Relaxed surfaces of Mg4In (I4/m)

Miller indices refer to the conventional cell with roughly a = 7.2 Å, c = 4.5 Å. A slab's termination, or an adsorbate's site, needn't be the most stable one. Unless it was free, the lattice is the bulk crystal's, which may come from another functional.

A (121) slab (3 In and 12 Mg atoms), relaxed in RPBE:
15
Lattice="5.5987 0 0 -2.8071 8.0765 0 0 0 19.639" pbc="T T F"
In 4.66 1.603 7.132
Mg 1.87 3.234 7.128
Mg -0.903 4.862 7.114
Mg 1.893 6.457 7.123
Mg 1.868 0.014 7.155
Mg 3.756 0.017 9.808
Mg 0.913 1.605 9.831
Mg 3.731 3.238 9.81
In 0.931 4.849 9.82
Mg -1.87 6.461 9.829
In 0.008 0.02 12.507
Mg 2.8 1.608 12.484
Mg -0.032 3.242 12.516
Mg 2.764 4.837 12.525
Mg -0.009 6.465 12.511

A (121) slab with H added as an adsorbate (1 H, 3 In and 12 Mg atoms), relaxed in RPBE with the first 10 atoms held:
16
Lattice="5.5987 0 0 2.7916 8.0765 0 0 0 19.639" pbc="T T F"
Mg 1.868 0.014 5.905
In 4.66 1.603 5.882
Mg 1.87 3.234 5.878
Mg 4.696 4.862 5.864
Mg 7.491 6.457 5.873
Mg 3.756 0.017 8.558
Mg 0.913 1.605 8.581
Mg 3.731 3.238 8.56
In 6.529 4.849 8.57
Mg 3.729 6.461 8.579
In 5.516 0.053 11.216
Mg 2.749 1.665 11.232
Mg 5.569 3.289 11.225
Mg 5.534 6.548 11.249
Mg 2.764 4.876 11.268
H 1.802 3.277 12.01

A (121) slab with H added as an adsorbate (1 H, 3 In and 12 Mg atoms), relaxed in RPBE with the first 10 atoms held:
16
Lattice="5.5987 0 0 2.7916 8.0765 0 0 0 19.639" pbc="T T F"
Mg 1.868 0.014 5.905
In 4.66 1.603 5.882
Mg 1.87 3.234 5.878
Mg 4.696 4.862 5.864
Mg 7.491 6.457 5.873
Mg 3.756 0.017 8.558
Mg 0.913 1.605 8.581
Mg 3.731 3.238 8.56
In 6.529 4.849 8.57
Mg 3.729 6.461 8.579
Mg 2.797 1.557 11.231
Mg 5.485 3.229 11.239
Mg 2.698 4.849 11.242
In 5.602 0.052 11.268
Mg 5.537 6.47 11.253
H 6.431 4.821 12.072

A (121) slab with H added as an adsorbate (1 H, 3 In and 12 Mg atoms), relaxed in RPBE with the first 10 atoms held:
16
Lattice="5.5987 0 0 2.7916 8.0765 0 0 0 19.639" pbc="T T F"
Mg 1.868 0.014 5.905
In 4.66 1.603 5.882
Mg 1.87 3.234 5.878
Mg 4.696 4.862 5.864
Mg 7.491 6.457 5.873
Mg 3.756 0.017 8.558
Mg 0.913 1.605 8.581
Mg 3.731 3.238 8.56
In 6.529 4.849 8.57
Mg 3.729 6.461 8.579
In 5.591 0.006 11.247
Mg 2.768 1.589 11.242
Mg 5.481 3.251 11.257
Mg 2.712 4.888 11.293
Mg 5.576 6.51 11.285
H 3.61 3.239 12.067
